Relaxed structures from a DFT study of an ordered monolayer of the thiol C12H23F3S (R-SH → RS* + H*, R = 12,12,12-trifluorododecyl, H* on a surface anion) on bare α-Al2O3(0001)

They can include metastable forms, forms that only their symmetry keeps from distorting, and reference structures, such as a clean host or a free molecule. Many lattices were held, and may come from another functional. Learned potentials proposed many of the starting structures, and made any amorphous part.

A slab (24 Al, 24 C, 6 F, 46 H, 36 O and 2 S atoms), relaxed in rev-vdW-DF2 with the first 15 atoms held:
138
Lattice="1.7966 12.4468 0 -4.4914 1.5559 0 0 0 42" pbc="T T F"
Al -4.49 1.556 1
Al -0.897 4.668 1
Al -1.796 9.335 1
O -1.574 0.59 1.137
O -3.192 2.625 1.137
O -0.621 3.009 1.137
O -2.472 5.258 1.137
O 0.401 5.737 1.137
O -1.519 7.677 1.137
O 1.121 8.369 1.137
O -0.498 10.404 1.137
O -2.417 12.344 1.137
Al -3.592 4.149 2.002
Al 0.001 7.261 2.002
Al -0.897 11.929 2.002
Al -1.8 2.071 2.306
Al -2.696 6.732 2.295
Al 0.906 9.866 2.296
O -0.219 1.634 3.3
O -2.198 3.67 3.294
O -3.876 5.622 3.308
O -1.096 6.284 3.304
O -3.062 8.336 3.323
O -0.272 8.706 3.309
O -2.027 10.943 3.301
O 0.489 11.442 3.301
O -1.199 13.375 3.29
Al -0.012 0.007 4.212
Al -0.915 4.641 4.195
Al -1.767 9.359 4.205
Al 0.027 7.25 4.541
Al -3.605 4.118 4.662
Al -0.902 11.966 4.651
O -1.385 0.498 5.486
O -3.368 2.489 5.493
O -0.604 3.258 5.53
O -2.298 5.161 5.486
O -0.739 10.306 5.516
O -2.442 12.531 5.498
O 0.243 5.7 5.586
O -1.431 7.848 5.555
O -3.222 9.786 5.585
Al -2.658 6.713 6.486
Al 0.855 9.948 6.485
Al -1.814 2.033 6.576
Al -4.483 1.556 6.826
Al -0.987 4.595 6.808
Al -1.759 9.345 6.852
Al 0.008 7.236 7.273
O 0.627 11.351 7.637
O -2.979 1.088 7.686
O -0.39 1.532 7.672
O -2.088 3.539 7.67
O -3.871 5.747 7.749
O -1.289 6.158 7.652
O -2.904 8.198 7.66
O -0.215 8.91 7.654
O -2.158 10.903 7.785
Al -3.593 3.962 8.438
Al -0.749 12.041 8.468
H 0.677 4.724 8.58
H -2.688 10.751 8.608
H -1.616 5.509 10.035
S -3.745 4.398 10.585
S -0.954 11.48 10.597
H -1.955 13.708 10.885
C -2.181 5.318 10.962
H -3.062 7.297 10.999
H -0.607 7.641 11.392
H -1.565 4.659 11.592
C -1.506 12.961 11.558
H -1.399 1.511 11.653
C -2.508 6.622 11.681
C -1.268 7.334 12.227
H -2.312 12.596 12.218
C -2.149 1.109 12.357
H -2.154 9.299 12.446
H -3.198 6.405 12.52
H -3.183 2.965 12.751
H -0.683 6.623 12.841
H 0.159 12.753 12.921
H 0.28 9.565 12.952
C -1.628 8.556 13.074
H -0.685 3.22 13.218
C -2.594 2.218 13.314
C -0.418 9.213 13.736
H -2.347 8.247 13.86
C -1.412 2.912 13.994
H -3.279 1.803 14.08
H -1.319 11.158 14.05
H -2.371 4.843 14.17
H 0.133 8.455 14.327
H -0.871 2.191 14.638
C -0.797 10.382 14.644
H 1.133 11.361 14.61
H 0.095 5.143 14.665
C -1.815 4.136 14.816
H -1.534 10.036 15.398
C 0.399 11.007 15.361
C -0.627 4.855 15.455
H -2.53 3.833 15.608
H -1.524 6.822 15.59
H -0.519 12.938 15.695
H 0.926 10.228 15.947
H -0.084 4.151 16.116
H -4.365 2.296 16.225
H 0.889 7.111 16.21
C -1.025 6.093 16.258
C 0.017 12.167 16.281
C -0.582 0.358 16.986
H -1.78 5.808 17.016
C 0.154 6.764 16.963
H -0.71 11.811 17.038
H -0.759 8.712 17.224
H -1.528 2.27 17.347
H 0.679 6.014 17.583
H -2.724 13.591 17.554
C -0.269 7.937 17.846
C -0.986 1.497 17.923
H -3.557 4.1 17.888
H -2.813 10.443 17.904
C 0.219 2.132 18.621
H -1.035 7.589 18.566
C 0.898 8.558 18.614
H -1.687 1.117 18.686
H 0.035 10.551 18.838
F -0.858 4.255 18.878
H -3.73 2.947 19.231
H -3.132 9.345 19.26
C -0.168 3.261 19.541
C 0.448 9.746 19.467
F -1.87 12.31 19.505
F -3.571 5.42 20.107
H -0.343 9.449 20.175
C -2.936 11.907 20.288
F -0.977 2.85 20.563
F 1.148 11.457 20.974
F -2.421 11.03 21.204

A slab (24 Al, 24 C, 6 F, 46 H, 36 O and 2 S atoms), relaxed in rev-vdW-DF2 with the first 15 atoms held:
138
Lattice="2.6948 7.7793 0 -5.3896 6.2234 0 0 0 42" pbc="T T F"
Al -0.897 4.668 1
Al -5.389 6.224 1
Al -1.796 9.335 1
O -0.621 3.009 1.137
O -2.472 5.258 1.137
O 0.401 5.737 1.137
O -4.091 7.293 1.137
O -1.519 7.677 1.137
O 1.121 8.369 1.137
O -3.37 9.925 1.137
O -0.498 10.404 1.137
O -2.417 12.344 1.137
Al 0.899 2.594 2.002
Al -3.592 4.149 2.002
Al 0.001 7.261 2.002
Al -1.794 2.07 2.299
Al 1.794 5.188 2.299
Al -2.693 6.748 2.299
O -0.227 1.626 3.299
O -2.188 3.688 3.296
O 0.62 4.047 3.287
O -3.882 5.598 3.303
O -1.13 6.28 3.325
O 1.411 6.782 3.315
O -3.099 8.33 3.281
O -0.288 8.73 3.327
O -2.001 10.948 3.298
Al 0.004 0.024 4.217
Al -0.862 4.653 4.199
Al -1.837 9.31 4.216
Al -3.586 4.151 4.506
Al 0.885 2.592 4.662
Al -0.018 7.278 4.665
O -0.655 3.251 5.491
O 0.21 5.64 5.493
O -4.276 7.192 5.492
O -1.531 7.927 5.513
O 1.327 8.235 5.529
O -3.181 9.825 5.462
O -0.654 10.427 5.602
O -2.354 12.511 5.577
O -2.398 5.102 5.657
Al -1.758 2.037 6.509
Al 1.765 5.108 6.483
Al -2.707 6.836 6.64
Al -0.835 4.753 6.834
Al 0.011 0.133 6.855
Al -1.81 9.34 6.888
Al -3.661 4.229 7.063
O 0.635 4.238 7.642
O -2.207 10.934 7.636
O -0.379 1.656 7.665
O -2.076 3.623 7.705
O -3.897 5.831 7.683
O -1.26 6.266 7.681
O 1.531 6.721 7.748
O -2.964 8.291 7.725
O -0.244 8.916 7.651
Al 0.907 2.655 8.408
Al -0.131 7.356 8.462
H -1.981 3.351 8.65
H 1.96 6.33 8.554
H -1.635 2.306 9.958
H -1.382 4.092 10.277
S 0.665 2.78 10.606
C -1.159 3.06 10.618
S 0.576 7.433 10.561
H -2.494 6.481 11.067
H -1.037 10.187 11.262
H -0.315 5.425 11.586
H -3.521 4.093 11.771
C -0.438 6.501 11.779
H -1.989 8.01 11.794
C -1.903 6.914 11.898
C -1.748 2.852 12.007
C -0.57 10.827 12.036
H -1.5 1.827 12.333
H -4.553 6.268 12.644
H -1.262 3.543 12.72
H 0.083 6.711 12.729
H -3.196 10.163 12.754
H -4.146 7.873 13.237
C -2.484 6.489 13.254
H -2.867 11.799 13.327
H -2.311 5.408 13.415
C -3.972 6.798 13.424
C -1.153 10.48 13.405
C -2.654 10.731 13.533
H -0.938 9.415 13.627
H -1.914 7.006 14.053
H 1.518 7.718 14.203
H -0.62 11.061 14.184
H 0.148 3.794 14.327
H -0.801 1.565 14.781
H 0.482 5.45 14.847
C -4.506 6.429 14.808
C -3.192 10.358 14.914
H -4.313 5.357 15.009
C 2.086 8.272 14.978
C 0.7 4.389 15.079
H -2.976 9.29 15.117
H -3.94 6.99 15.58
H -2.641 10.93 15.688
H -0.52 7.61 15.81
H -1.879 3.722 15.891
H -0.139 9.256 16.324
H -1.528 5.39 16.356
C 1.555 7.908 16.364
C 0.176 4.06 16.476
C -1.32 4.335 16.626
H 1.75 6.836 16.565
C 0.064 8.191 16.551
H 0.379 2.997 16.709
H -0.57 0.687 17.129
H 0.736 4.645 17.231
H -1.218 11.442 17.425
H -2.508 7.517 17.456
H -3.6 5.362 17.825
H -2.146 9.19 17.897
C -1.857 4.054 18.03
C -0.429 7.868 17.962
C -3.36 4.325 18.114
H -0.211 6.808 18.193
C -1.921 8.141 18.156
H -1.651 3.005 18.306
H 0.15 8.46 18.695
H -1.318 4.676 18.767
F -4.658 7.433 19.048
C -1.253 11.888 19.484
F -2.606 12.079 19.492
C -2.364 7.863 19.595
F -4.123 9.489 19.604
H -2.211 6.808 19.86
C -3.814 8.176 19.85
F -1.026 10.614 19.947
H -1.781 8.468 20.304
F -3.422 4.946 20.432
F -4.181 7.921 21.139

A slab (24 Al, 24 C, 6 F, 46 H, 36 O and 2 S atoms), relaxed in rev-vdW-DF2 with the first 15 atoms held:
138
Lattice="1.7966 12.4468 0 -4.4914 1.5559 0 0 0 42" pbc="T T F"
Al -4.49 1.556 1
Al -0.897 4.668 1
Al -1.796 9.335 1
O -1.574 0.59 1.137
O -3.192 2.625 1.137
O -0.621 3.009 1.137
O -2.472 5.258 1.137
O 0.401 5.737 1.137
O -1.519 7.677 1.137
O 1.121 8.369 1.137
O -0.498 10.404 1.137
O -2.417 12.344 1.137
Al -3.592 4.149 2.002
Al 0.001 7.261 2.002
Al -0.897 11.929 2.002
Al -1.79 2.085 2.303
Al -2.697 6.735 2.304
Al 0.898 9.849 2.292
O -0.233 1.611 3.314
O -2.198 3.665 3.302
O -3.883 5.595 3.292
O -1.113 6.294 3.298
O -3.102 8.343 3.29
O -0.281 8.742 3.316
O -1.997 10.952 3.291
O 0.534 11.441 3.33
O -1.182 13.367 3.302
Al -4.462 1.58 4.237
Al -0.897 4.662 4.199
Al -1.823 9.323 4.186
Al -0.881 11.929 4.523
Al -3.597 4.151 4.668
Al 0.001 7.245 4.653
O -3.384 2.493 5.492
O -0.617 3.24 5.531
O -2.298 5.178 5.497
O 0.221 5.608 5.502
O -1.533 7.906 5.458
O -3.169 9.83 5.497
O -0.706 10.405 5.605
O -2.305 12.458 5.611
O 0.364 12.866 5.577
Al -2.669 6.748 6.47
Al 0.853 9.819 6.511
Al -1.764 2.143 6.605
Al -0.939 4.705 6.806
Al -1.835 9.212 6.813
Al -4.44 1.594 6.901
Al -0.834 11.948 7.165
O -3.013 8.176 7.646
O -0.275 8.862 7.578
O 0.699 11.301 7.641
O -2.915 1.124 7.683
O -0.346 1.578 7.664
O -2.049 3.61 7.662
O -1.272 6.235 7.675
O -2.157 10.828 7.747
O -3.856 5.751 7.766
Al -0.024 7.302 8.343
Al -3.553 4.001 8.452
H -3.709 6.306 8.568
H -2.484 10.753 8.69
H -1.22 1.544 10.112
S 0.375 8.095 10.383
S -3.606 4.262 10.622
H -2.352 13.753 10.926
C -0.616 1.69 11.021
H -2.995 7.542 10.954
H -0.935 5.546 11.372
H -0.26 11.687 11.351
C 0.876 6.717 11.5
C -0.219 0.364 11.657
H -1.216 2.298 11.716
C -0.332 6.052 12.151
C 0.373 12.032 12.192
H -2.963 8.736 12.26
H 1.355 10.114 12.441
H -4.011 2.121 12.492
H -0.985 6.83 12.59
H -3.746 5.845 12.777
H -0.259 12.711 12.798
H -1.065 9.727 12.902
H -1.81 3.973 12.994
C 0.781 10.835 13.053
C 0.059 5.031 13.222
C -0.411 10.131 13.699
C -1.15 4.305 13.818
H 1.47 11.186 13.848
H 0.628 5.535 14.027
H -0.161 2.398 14.063
H 0.56 8.236 14.106
H -1.019 10.877 14.249
H -2.655 2.065 14.426
H -1.756 5.012 14.417
H -1.896 7.947 14.575
C -0.768 3.097 14.673
C -0.014 9.007 14.655
C -1.973 2.354 15.251
C -1.213 8.356 15.345
H -1.067 0.391 15.396
H 0.679 9.407 15.423
H -0.107 3.42 15.502
H -0.251 6.469 15.784
H -2.555 3.042 15.895
H -1.795 9.134 15.88
H -1.689 12.509 15.955
C -1.589 1.112 16.055
H -2.717 6.193 16.223
C -0.83 7.244 16.32
C -0.983 12.875 16.727
H -0.857 1.397 16.835
C -2.036 6.593 17
H -0.063 10.937 17.037
H -0.145 7.648 17.09
H -3.337 1.175 17.324
H -1.064 4.705 17.4
H -2.615 7.359 17.547
C -0.57 11.718 17.637
H -2.513 10.754 17.675
H -3.546 4.401 17.848
C -1.64 5.467 17.956
C -1.748 11.102 18.394
H 0.178 12.083 18.366
C -2.857 4.807 18.609
H -0.974 5.864 18.741
H -0.884 9.115 18.667
F -1.774 2.688 18.859
H -2.225 11.879 19.018
H -3.426 5.532 19.215
F 1.016 7.361 19.309
C -1.305 9.932 19.276
C -2.487 3.666 19.52
F -3.585 3.047 20.05
H -0.522 10.245 19.986
C -2.42 9.341 20.095
F -1.706 4.065 20.569
F -2.017 8.251 20.81
F -2.949 10.234 20.987

A slab (24 Al, 24 C, 6 F, 46 H, 36 O and 2 S atoms), relaxed in rev-vdW-DF2 with the first 15 atoms held:
138
Lattice="1.7966 12.4468 0 -4.4914 1.5559 0 0 0 42" pbc="T T F"
Al -4.49 1.556 1
Al -0.897 4.668 1
Al -1.796 9.335 1
O -1.574 0.59 1.137
O -3.192 2.625 1.137
O -0.621 3.009 1.137
O -2.472 5.258 1.137
O 0.401 5.737 1.137
O -1.519 7.677 1.137
O 1.121 8.369 1.137
O -0.498 10.404 1.137
O -2.417 12.344 1.137
Al -3.592 4.149 2.002
Al 0.001 7.261 2.002
Al -0.897 11.929 2.002
Al -1.797 2.072 2.302
Al -2.692 6.746 2.295
Al 0.9 9.855 2.3
O -0.218 1.626 3.305
O -2.19 3.674 3.309
O -3.874 5.601 3.31
O -1.117 6.283 3.297
O -3.091 8.326 3.294
O -0.283 8.711 3.291
O -2.007 10.961 3.302
O 0.5 11.453 3.292
O -1.181 13.387 3.314
Al -0.898 4.674 4.189
Al -1.79 9.331 4.19
Al 1.786 12.444 4.185
Al -3.589 4.156 4.614
Al 0.009 7.267 4.624
Al -0.905 11.922 4.651
O -3.37 2.551 5.519
O -0.609 3.213 5.534
O -2.291 5.169 5.545
O 0.192 5.635 5.514
O -1.5 7.88 5.493
O -3.156 9.801 5.456
O -0.643 10.295 5.511
O -2.455 12.56 5.508
O 0.407 12.911 5.53
Al -2.711 6.819 6.446
Al 0.923 9.762 6.436
Al -1.808 2.053 6.525
Al -0.002 0 6.77
Al -0.861 4.665 6.788
Al -1.74 9.338 6.817
O -2.978 1.12 7.605
O -2.909 8.239 7.625
O -2.172 10.9 7.608
O -0.411 1.512 7.691
O -1.982 3.591 7.716
O -3.812 5.824 7.688
O -1.217 6.254 7.748
O -0.215 8.909 7.662
Al -3.593 4.134 7.811
O 0.64 11.406 7.894
Al -1.04 11.996 8.345
Al 0.187 7.378 8.405
H -1.727 6.133 8.586
H 1.144 11.155 8.733
H -1.972 1.676 9.935
S -1.767 12.321 10.412
H -3.934 3.003 10.584
S -0.037 6.915 10.565
H -0.652 9.284 10.578
C -2.539 1.357 10.826
H -1.651 3.908 11.329
C -3.335 2.529 11.389
C -0.573 8.501 11.35
H -1.814 1.009 11.58
H -1.589 8.34 11.748
H -3.51 5.413 11.95
H -3.082 10.593 12
H -4.068 2.161 12.132
C -2.4 3.539 12.058
H -0.265 10.969 12.278
C 0.404 8.929 12.441
C -3.095 4.732 12.719
H -1.822 2.998 12.834
H -1.256 5.82 13.039
C -0.018 10.252 13.083
H 0.482 8.132 13.203
H -3.957 4.373 13.316
H -2.521 12.594 13.396
C -2.135 5.498 13.63
H -3.074 7.448 13.569
H -0.957 10.11 13.655
H 0.238 12.876 13.772
C 1.046 10.88 13.984
C -2.746 6.713 14.329
H -1.746 4.798 14.397
C 0.58 12.206 14.587
H -0.827 7.612 14.742
H -3.763 2.255 14.787
H 1.324 10.18 14.797
H -3.659 6.411 14.878
H -2.624 9.352 15.219
H -0.317 12.028 15.212
H -0.994 2.473 15.251
C -1.756 7.369 15.292
C -0.157 0.48 15.419
C -2.265 8.634 15.982
C -0.675 1.774 16.051
H -1.458 6.631 16.064
H -0.333 9.577 16.19
H -2.488 13.809 16.217
H -3.247 4.286 16.373
H -1.588 1.551 16.636
H -3.146 8.392 16.609
C -1.186 9.297 16.838
H -0.517 4.454 16.886
H -2.024 11.295 16.888
C 0.343 2.463 16.959
C -0.21 3.711 17.649
H -0.79 8.559 17.561
C -1.669 10.53 17.602
H -3.812 3.302 17.732
H 0.303 11.44 17.858
H -2.772 6.162 18.049
H -1.127 3.442 18.207
H -2.529 10.26 18.239
H -0.009 6.374 18.548
C -0.555 11.117 18.473
F -1.483 13.326 18.481
C -3.691 5.902 18.605
H -0.182 10.367 19.191
C 0.249 5.598 19.289
C -0.992 12.31 19.281
H -3.402 5.162 19.372
F -2.067 8.08 19.66
H -0.668 5.372 19.857
F 0.033 12.853 20
F -1.99 12.007 20.164
C -3.271 7.775 20.26
F 0.75 7.385 20.789
F -2.976 6.944 21.306

A slab (16 Al, 12 C, 3 F, 23 H, 24 O and 1 S atoms), relaxed in rev-vdW-DF2 with the first 10 atoms held:
79
Lattice="2.6948 7.7793 0 -4.4914 1.5559 0 0 0 42" pbc="T T F"
Al -4.49 1.556 1
Al -0.897 4.668 1
O -1.574 0.59 1.137
O -3.192 2.625 1.137
O -0.621 3.009 1.137
O -2.472 5.258 1.137
O 0.401 5.737 1.137
O -1.519 7.677 1.137
Al -3.592 4.149 2.002
Al 0.001 7.261 2.002
Al -1.799 2.068 2.301
Al -2.689 6.75 2.304
O -0.198 1.618 3.292
O -2.157 3.676 3.322
O 0.629 4.037 3.305
O -1.137 6.279 3.325
O 1.38 6.78 3.281
O -0.304 8.736 3.31
Al -0.853 4.674 4.243
Al 2.648 7.759 4.219
Al -3.57 4.143 4.516
Al -0.031 7.28 4.674
O -1.387 0.506 5.449
O 0.191 5.642 5.497
O -1.546 7.935 5.511
O -3.337 2.649 5.597
O -0.535 3.187 5.567
O -2.358 5.08 5.66
Al -1.799 1.974 6.507
Al 1.798 5.311 6.68
Al -0.837 4.849 6.896
Al 2.678 7.776 6.913
Al 0.863 2.665 7.087
O -0.388 1.599 7.635
O -2.951 1.151 7.659
O -2.029 3.627 7.713
O 0.629 4.273 7.688
O -1.27 6.332 7.712
O 1.469 6.77 7.697
Al -0.026 7.355 8.474
H -1.89 3.311 8.639
H -0.504 0.513 9.981
H -2.44 2.388 10.006
H -0.715 2.846 10.298
C -1.581 2.279 10.703
S -0.002 7.458 10.678
C -1.218 0.791 10.77
H -3.238 4.482 11.278
H -1.531 4.922 11.429
H -0.724 0.561 11.728
C -2.35 4.371 11.933
C -1.977 2.893 12.043
H -2.818 2.316 12.474
H 0.559 5.041 12.569
H -2.231 7.041 12.629
H -1.13 2.781 12.748
C 1.473 4.939 13.183
C -2.63 5.021 13.287
H -3.431 4.46 13.808
H -0.01 7.211 13.828
H -1.731 4.92 13.927
H 1.709 7.619 13.916
C 0.898 7.083 14.449
C 1.252 5.598 14.544
H 0.453 5.064 15.093
H -3.272 1.594 15.168
H -1.541 1.977 15.206
H -2.324 7.037 15.159
C -2.342 1.443 15.745
C 0.683 7.73 15.816
H -0.128 7.197 16.349
F 0.652 2.329 16.427
H 1.594 7.59 16.431
F -1.683 4.234 16.653
C -2.501 2.037 17.146
C -2.734 3.524 17.161
H -3.352 1.573 17.673
H -1.598 1.855 17.751
F -2.949 3.99 18.434

A slab (16 Al, 12 C, 3 F, 23 H, 24 O and 1 S atoms), relaxed in rev-vdW-DF2 with the first 10 atoms held:
79
Lattice="2.6948 7.7793 0 -4.4914 1.5559 0 0 0 42" pbc="T T F"
Al -4.49 1.556 1
Al -0.897 4.668 1
O -1.574 0.59 1.137
O -3.192 2.625 1.137
O -0.621 3.009 1.137
O -2.472 5.258 1.137
O 0.401 5.737 1.137
O -1.519 7.677 1.137
Al -3.592 4.149 2.002
Al 0.001 7.261 2.002
Al -1.799 2.067 2.301
Al -2.689 6.751 2.304
O -0.197 1.618 3.294
O -2.156 3.675 3.323
O 0.629 4.036 3.306
O -1.138 6.279 3.325
O 1.38 6.78 3.281
O -0.303 8.737 3.31
Al -0.852 4.674 4.241
Al 2.647 7.757 4.221
Al -3.57 4.142 4.516
Al -0.03 7.281 4.674
O -1.387 0.509 5.449
O 0.193 5.642 5.493
O -1.543 7.939 5.511
O -3.336 2.653 5.605
O -0.535 3.187 5.571
O -2.358 5.076 5.661
Al -1.797 1.973 6.506
Al 1.799 5.316 6.679
Al -0.835 4.853 6.891
Al 2.683 7.78 6.923
Al 0.862 2.669 7.087
O -0.388 1.604 7.644
O -2.946 1.16 7.666
O -2.031 3.633 7.723
O 0.629 4.277 7.686
O -1.267 6.338 7.697
O 1.469 6.774 7.69
Al -0.023 7.358 8.468
H -1.896 3.316 8.641
H -0.783 0.876 10.213
H -2.577 2.596 10.615
S -0.133 7.348 10.65
C -1.486 0.775 11.057
H -0.24 3.328 11.322
C -2.057 2.126 11.478
H -2.064 4.958 11.765
H -0.917 0.323 11.887
C -1.019 3.08 12.071
H -2.855 1.954 12.225
C -1.647 4.369 12.607
H 0.19 5.493 12.756
H -0.49 2.56 12.894
H -1.771 7.068 13.026
H -2.51 4.108 13.251
C -0.677 5.247 13.395
C -1.323 6.543 13.89
H 0.494 7.711 13.895
H -4.16 1.517 14.217
H -0.274 4.674 14.254
H -2.16 6.309 14.573
C -0.338 7.481 14.589
H -1.871 2.216 14.97
C -0.972 8.788 15.07
H 0.708 2.238 15.447
H 0.123 6.963 15.452
C -2.654 1.958 15.711
H -1.776 8.561 15.795
H -1.476 4.476 16.154
C -3.275 3.245 16.26
H -2.133 1.429 16.532
F 1.022 4.62 16.682
C -2.214 4.143 16.901
H 0.443 1.434 17.005
C -2.763 5.381 17.556
H -1.659 3.598 17.683
F -1.775 6.169 18.077
F 0.868 3.537 18.586

A slab (16 Al, 12 C, 3 F, 23 H, 24 O and 1 S atoms), relaxed in rev-vdW-DF2 with the first 10 atoms held:
79
Lattice="2.6948 7.7793 0 -4.4914 1.5559 0 0 0 42" pbc="T T F"
Al -4.49 1.556 1
Al -0.897 4.668 1
O -1.574 0.59 1.137
O -3.192 2.625 1.137
O -0.621 3.009 1.137
O -2.472 5.258 1.137
O 0.401 5.737 1.137
O -1.519 7.677 1.137
Al -3.592 4.149 2.002
Al 0.001 7.261 2.002
Al -1.796 2.073 2.301
Al -2.692 6.743 2.299
O -0.211 1.626 3.294
O -2.188 3.672 3.31
O 0.621 4.045 3.315
O -1.116 6.282 3.298
O 1.395 6.774 3.296
O -0.287 8.716 3.293
Al -0.005 0.004 4.187
Al -0.897 4.668 4.194
Al -3.588 4.14 4.626
Al 0.005 7.27 4.63
O -1.369 0.477 5.467
O -3.357 2.523 5.514
O -0.607 3.208 5.533
O 0.176 5.631 5.525
O -1.523 7.863 5.478
O -2.287 5.159 5.552
Al 1.759 5.231 6.423
Al -1.795 2.018 6.508
Al -0.867 4.641 6.809
Al -1.775 9.275 6.788
O -2.944 1.078 7.627
O 1.558 6.632 7.611
O -0.405 1.466 7.67
O -1.988 3.562 7.718
O 0.685 4.224 7.69
O -1.214 6.222 7.831
Al -3.601 4.089 7.88
Al 0.185 7.357 8.417
H -1.875 6.128 8.554
H -1.561 2.209 9.849
H 2.591 7.813 9.963
H 0.082 2.363 10.513
S 0.302 7.274 10.628
C -0.928 1.92 10.705
C -0.779 0.4 10.751
H -2.427 4.273 11.127
H -0.738 4.534 11.573
H 2.357 7.856 11.708
C -1.673 4.046 11.91
C -1.469 2.534 11.994
H -2.427 2.039 12.247
H 1.288 4.807 12.445
H -1.496 6.672 12.75
H -0.774 2.305 12.825
C -2.117 4.659 13.237
C -2.385 6.162 13.165
H -3.024 4.137 13.601
H 0.623 6.91 13.768
H -1.336 4.463 13.997
H 2.349 7.234 13.982
C 1.48 6.724 14.445
C 1.756 5.222 14.52
H 0.876 4.707 14.95
H -2.7 1.243 15.137
H -0.965 1.591 15.223
H -1.904 6.592 15.229
C -1.79 1.072 15.739
C 1.204 7.352 15.81
H 0.357 6.827 16.292
F -3.272 3.524 16.353
H 2.079 7.186 16.469
F -1.128 3.865 16.674
C -1.974 1.671 17.136
C -2.204 3.159 17.137
H -2.837 1.213 17.647
H -1.085 1.489 17.76
F -2.471 3.632 18.396
